Relaxed structures: P63mc GaN(11-20) on F-43m GaP(110)

2 cells of GaN(11-20) on 3 of GaP(110), with [0001] along [001]; the film is strained by +4.9% and +4.6% in the plane and −2.2% along its normal. The learned potential PET-MAD placed the film on the substrate, for up to three pairs of terminations. DFT then relaxed up to 6 Å on each side of the interface, with the rest of the substrate held and the rest of the film rigid, and the same atoms of each slab alone.

The interface (78 Ga, 48 N and 30 P atoms), relaxed in r2SCAN+rVV10:
156
Lattice="0 5.4344 0 -11.5282 0 0 0 0 50.4" pbc="T T F"
P -7.692 1.202 6.997
P -3.849 1.202 6.997
P -0.006 1.202 6.997
Ga -9.613 2.338 7.597
Ga -5.77 2.338 7.597
Ga -1.927 2.338 7.597
Ga -7.686 0.001 9.046
Ga -3.843 0.001 9.046
Ga -0.001 0.001 9.046
P -9.609 4.078 9.132
P -5.766 4.078 9.132
P -1.923 4.078 9.132
P -7.686 1.336 11.023
P -3.843 1.336 11.023
P -0.001 1.336 11.023
Ga -9.606 2.704 11.061
Ga -5.763 2.704 11.061
Ga -1.92 2.704 11.061
Ga -7.685 0 12.959
Ga -3.843 0 12.959
Ga 0 0 12.959
P -9.607 4.076 12.959
P -5.764 4.076 12.959
P -1.921 4.076 12.959
P -7.685 1.359 14.881
P -3.843 1.359 14.881
P 0 1.359 14.881
Ga -9.607 2.717 14.881
Ga -5.764 2.717 14.881
Ga -1.921 2.717 14.881
Ga -7.685 0 16.802
Ga -3.843 0 16.802
Ga 0 0 16.802
P -9.607 4.076 16.802
P -5.764 4.076 16.802
P -1.921 4.076 16.802
P -7.685 1.359 18.723
P -3.843 1.359 18.723
P 0 1.359 18.723
Ga -9.607 2.717 18.723
Ga -5.764 2.717 18.723
Ga -1.921 2.717 18.723
P -9.625 4.099 20.622
P -5.746 4.081 20.602
Ga -7.688 5.413 20.605
Ga -3.814 0.008 20.689
Ga -0.033 0.013 20.657
P -1.924 4.063 20.701
Ga -5.719 2.617 22.422
P -7.699 1.31 22.489
Ga -9.597 2.701 22.491
P -0.028 1.446 22.557
P -3.775 1.341 22.684
Ga -1.947 2.825 22.727
P -5.73 3.947 24.247
Ga -11.268 0.139 24.432
Ga -7.734 5.322 24.375
P -9.687 3.898 24.473
Ga -4.259 0.199 24.727
P -1.911 4.352 24.794
N -11.067 0.989 26.302
N -5.091 0.994 26.337
Ga -10.877 2.954 26.335
Ga -5.417 2.946 26.389
N -1.285 3.727 26.389
Ga -7.082 0.246 26.553
Ga -1.235 0.271 26.74
N -7 3.795 26.882
Ga -9.979 0.249 27.897
Ga -4.282 0.241 27.922
Ga -2.405 2.994 27.919
N -10.048 3.671 27.947
N -4.214 3.676 27.882
N -8.174 0.99 28.033
N -2.401 0.988 27.998
Ga -8.147 2.984 28.052
Ga -7.173 0.227 29.546
N -11.04 0.941 29.461
N -5.285 0.951 29.475
Ga -11.036 2.976 29.496
Ga -5.287 2.995 29.466
N -1.387 3.672 29.48
Ga -1.383 0.257 29.573
N -7.156 3.665 29.65
Ga -4.305 0.259 31.047
N -4.269 3.665 31.045
Ga -10.05 0.251 31.055
N -8.185 0.942 31.091
N -2.411 0.954 31.068
Ga -8.168 2.953 31.111
Ga -2.397 2.985 31.054
N -10.054 3.658 31.061
Ga -7.176 0.253 32.618
Ga -1.412 0.253 32.618
N -11.055 0.945 32.617
N -5.291 0.945 32.617
Ga -11.039 2.971 32.62
Ga -5.275 2.971 32.62
N -7.158 3.66 32.62
N -1.394 3.66 32.62
Ga -10.058 0.253 34.174
Ga -4.294 0.253 34.174
N -8.173 0.945 34.174
N -2.409 0.945 34.174
Ga -8.157 2.971 34.176
Ga -2.393 2.971 34.176
N -10.04 3.66 34.176
N -4.276 3.66 34.176
Ga -7.176 0.253 35.73
Ga -1.412 0.253 35.73
N -11.055 0.945 35.73
N -5.291 0.945 35.73
Ga -11.039 2.971 35.732
Ga -5.275 2.971 35.732
N -7.158 3.66 35.732
N -1.394 3.66 35.732
Ga -10.058 0.253 37.286
Ga -4.294 0.253 37.286
N -8.173 0.945 37.286
N -2.409 0.945 37.286
Ga -8.157 2.971 37.288
Ga -2.393 2.971 37.288
N -10.04 3.66 37.288
N -4.276 3.66 37.288
Ga -7.176 0.253 38.842
Ga -1.412 0.253 38.842
N -11.055 0.945 38.842
N -5.291 0.945 38.842
Ga -11.039 2.971 38.844
Ga -5.275 2.971 38.844
N -7.158 3.66 38.844
N -1.394 3.66 38.844
Ga -10.051 0.248 40.369
Ga -4.287 0.248 40.369
N -8.164 0.938 40.396
N -2.399 0.938 40.396
Ga -8.164 2.966 40.37
Ga -2.4 2.966 40.37
N -10.051 3.654 40.397
N -4.287 3.654 40.397
Ga -7.153 0.258 42.009
Ga -1.389 0.258 42.009
N -11.064 0.952 41.98
N -5.3 0.952 41.98
Ga -11.062 2.976 42.01
Ga -5.298 2.976 42.01
N -7.153 3.668 41.981
N -1.389 3.668 41.981
Ga -9.839 0.121 43.238
Ga -4.075 0.121 43.238
Ga -8.374 2.839 43.241
Ga -2.61 2.839 43.241
N -8.215 1.007 43.436
N -2.451 1.007 43.436
N -10 3.724 43.439
N -4.236 3.724 43.439

The strained slab of P63mc GaN(11-20) alone (48 Ga and 48 N atoms), relaxed in r2SCAN+rVV10:
96
Lattice="0 5.4344 0 -11.5282 0 0 0 0 30.24" pbc="T T F"
N -11.097 1.01 6.64
N -5.333 1.01 6.64
N -7.111 3.727 6.64
N -1.347 3.727 6.64
Ga -6.958 0.124 6.832
Ga -1.194 0.124 6.832
Ga -11.25 2.841 6.833
Ga -5.486 2.841 6.833
Ga -10.036 0.262 8.064
Ga -4.272 0.263 8.064
N -8.182 0.957 8.095
N -2.418 0.957 8.095
Ga -8.172 2.98 8.064
Ga -2.408 2.98 8.064
N -10.026 3.674 8.096
N -4.262 3.674 8.096
Ga -7.17 0.254 9.699
Ga -1.406 0.254 9.699
N -11.046 0.941 9.682
N -5.282 0.941 9.682
Ga -11.038 2.971 9.699
Ga -5.274 2.971 9.699
N -7.163 3.658 9.683
N -1.399 3.658 9.683
Ga -10.057 0.257 11.225
Ga -4.293 0.257 11.225
N -8.176 0.947 11.231
N -2.412 0.947 11.231
Ga -8.152 2.973 11.226
Ga -2.388 2.973 11.226
N -10.033 3.664 11.232
N -4.269 3.664 11.232
Ga -7.173 0.255 12.782
Ga -1.409 0.255 12.782
N -11.052 0.947 12.782
N -5.288 0.947 12.782
Ga -11.036 2.974 12.784
Ga -5.272 2.974 12.784
N -7.156 3.663 12.784
N -1.391 3.663 12.784
Ga -10.055 0.255 14.338
Ga -4.291 0.255 14.338
N -8.17 0.947 14.338
N -2.406 0.947 14.338
Ga -8.155 2.974 14.34
Ga -2.39 2.974 14.34
N -10.038 3.663 14.34
N -4.274 3.663 14.34
Ga -7.173 0.255 15.894
Ga -1.409 0.255 15.894
N -11.052 0.947 15.894
N -5.288 0.947 15.894
Ga -11.036 2.974 15.896
Ga -5.272 2.974 15.896
N -7.156 3.663 15.896
N -1.391 3.663 15.896
N -8.17 0.947 17.45
N -2.406 0.947 17.45
Ga -10.055 0.255 17.45
Ga -4.291 0.255 17.45
Ga -8.155 2.974 17.452
Ga -2.39 2.974 17.452
N -10.038 3.663 17.452
N -4.274 3.663 17.452
Ga -7.173 0.255 19.006
Ga -1.409 0.255 19.006
N -11.052 0.947 19.006
N -5.288 0.947 19.006
Ga -11.036 2.974 19.008
Ga -5.272 2.974 19.008
N -7.156 3.663 19.008
N -1.391 3.663 19.008
Ga -10.049 0.251 20.533
Ga -4.285 0.251 20.533
Ga -8.161 2.968 20.534
Ga -2.397 2.968 20.534
N -8.161 0.94 20.56
N -2.397 0.94 20.56
N -10.049 3.657 20.561
N -4.284 3.657 20.561
N -11.062 0.954 22.144
N -5.298 0.954 22.144
N -7.15 3.671 22.145
N -1.386 3.671 22.145
Ga -7.151 0.26 22.173
Ga -1.387 0.26 22.173
Ga -11.059 2.978 22.174
Ga -5.295 2.978 22.174
Ga -9.837 0.123 23.402
Ga -4.073 0.123 23.402
Ga -8.371 2.841 23.405
Ga -2.607 2.841 23.405
N -8.212 1.01 23.6
N -2.448 1.01 23.6
N -9.998 3.726 23.603
N -4.234 3.726 23.603
